Relaxed structures from a DFT study of PF2O adsorbed on Mo(110)

They can include metastable forms and reference structures, such as a clean host or a free molecule. Learned potentials proposed many of the starting structures, and made any amorphous part.

A slab (F2Mo64OP), relaxed in rev-vdW-DF2 with the first 32 atoms held:
68
Lattice="10.9074 0 0 -3.6358 10.2836 0 0 0 22.5" pbc="T T F"
Mo 0 0 6
Mo 2.727 0 6
Mo 5.454 0 6
Mo 8.181 0 6
Mo -0.909 2.571 6
Mo 1.818 2.571 6
Mo 4.545 2.571 6
Mo 7.272 2.571 6
Mo -1.818 5.142 6
Mo 0.909 5.142 6
Mo 3.636 5.142 6
Mo 6.363 5.142 6
Mo -2.727 7.713 6
Mo 0 7.713 6
Mo 2.727 7.713 6
Mo 5.454 7.713 6
Mo 0.909 1.285 8.226
Mo 3.636 1.285 8.226
Mo 6.363 1.285 8.226
Mo 9.089 1.285 8.226
Mo 0 3.856 8.226
Mo 2.727 3.856 8.226
Mo 5.454 3.856 8.226
Mo 8.181 3.856 8.226
Mo -0.909 6.427 8.226
Mo 1.818 6.427 8.226
Mo 4.545 6.427 8.226
Mo 7.272 6.427 8.226
Mo -1.818 8.998 8.226
Mo 0.909 8.998 8.226
Mo 3.636 8.998 8.226
Mo 6.363 8.998 8.226
Mo 4.539 2.572 10.45
Mo 0.933 5.169 10.42
Mo 2.717 0 10.463
Mo 10.898 0.004 10.467
Mo 1.816 2.572 10.458
Mo 7.278 2.569 10.485
Mo 9.986 2.563 10.471
Mo -1.805 5.14 10.476
Mo 3.642 5.141 10.456
Mo 6.371 5.135 10.461
Mo -0.006 7.715 10.471
Mo 2.73 7.717 10.466
Mo 5.456 7.713 10.465
Mo 8.177 7.708 10.464
Mo 1.815 10.282 10.472
Mo 4.544 10.271 10.459
Mo 0.92 1.267 12.622
Mo 3.608 1.283 12.598
Mo 6.309 1.258 12.568
Mo 2.745 3.846 12.602
Mo 5.419 3.849 12.606
Mo 0.046 3.862 12.603
Mo -0.928 6.445 12.61
Mo 1.817 6.432 12.583
Mo 4.547 6.432 12.59
Mo 7.286 6.388 12.6
Mo -1.828 8.991 12.602
Mo 0.907 8.982 12.601
Mo 3.639 8.985 12.611
Mo 6.339 9.029 12.604
Mo 9.131 1.261 12.661
Mo 8.092 3.843 12.668
O 8.647 2.561 14.401
P -0.834 3.223 14.728
F -0.167 2.158 15.718
F -1.216 4.257 15.882

A slab (F2Mo64OP), relaxed in rev-vdW-DF2 with the first 32 atoms held:
68
Lattice="10.9074 0 0 -3.6358 10.2836 0 0 0 22.5" pbc="T T F"
Mo 0 0 6
Mo 2.727 0 6
Mo 5.454 0 6
Mo 8.181 0 6
Mo -0.909 2.571 6
Mo 1.818 2.571 6
Mo 4.545 2.571 6
Mo 7.272 2.571 6
Mo -1.818 5.142 6
Mo 0.909 5.142 6
Mo 3.636 5.142 6
Mo 6.363 5.142 6
Mo -2.727 7.713 6
Mo 0 7.713 6
Mo 2.727 7.713 6
Mo 5.454 7.713 6
Mo 0.909 1.285 8.226
Mo 3.636 1.285 8.226
Mo 6.363 1.285 8.226
Mo 9.089 1.285 8.226
Mo 0 3.856 8.226
Mo 2.727 3.856 8.226
Mo 5.454 3.856 8.226
Mo 8.181 3.856 8.226
Mo -0.909 6.427 8.226
Mo 1.818 6.427 8.226
Mo 4.545 6.427 8.226
Mo 7.272 6.427 8.226
Mo -1.818 8.998 8.226
Mo 0.909 8.998 8.226
Mo 3.636 8.998 8.226
Mo 6.363 8.998 8.226
Mo -0.896 2.589 10.442
Mo 2.715 7.694 10.443
Mo 2.723 0 10.456
Mo 8.173 0.005 10.476
Mo 10.899 0.001 10.473
Mo 1.822 2.568 10.463
Mo 4.554 2.564 10.47
Mo 7.277 2.581 10.462
Mo 0.909 5.142 10.465
Mo 3.64 5.139 10.463
Mo 6.362 5.145 10.456
Mo 9.086 5.145 10.469
Mo -0.004 7.714 10.469
Mo 5.451 7.72 10.473
Mo 8.174 7.717 10.46
Mo 1.81 10.276 10.462
Mo 0.943 1.292 12.598
Mo 3.626 1.28 12.616
Mo 9.103 1.326 12.583
Mo -0.002 3.854 12.592
Mo 2.713 3.865 12.602
Mo 5.455 3.867 12.616
Mo 8.172 3.857 12.597
Mo -0.907 6.426 12.595
Mo 1.819 6.428 12.593
Mo 4.549 6.392 12.598
Mo 7.245 6.454 12.604
Mo -1.852 9.014 12.603
Mo 0.904 9.007 12.597
Mo 3.602 8.97 12.582
Mo 6.303 1.327 12.714
Mo 6.399 8.972 12.662
O 5.094 9.901 14.156
P 7.448 0.514 14.655
F 8.155 1.443 15.747
F 3.176 9.806 15.736
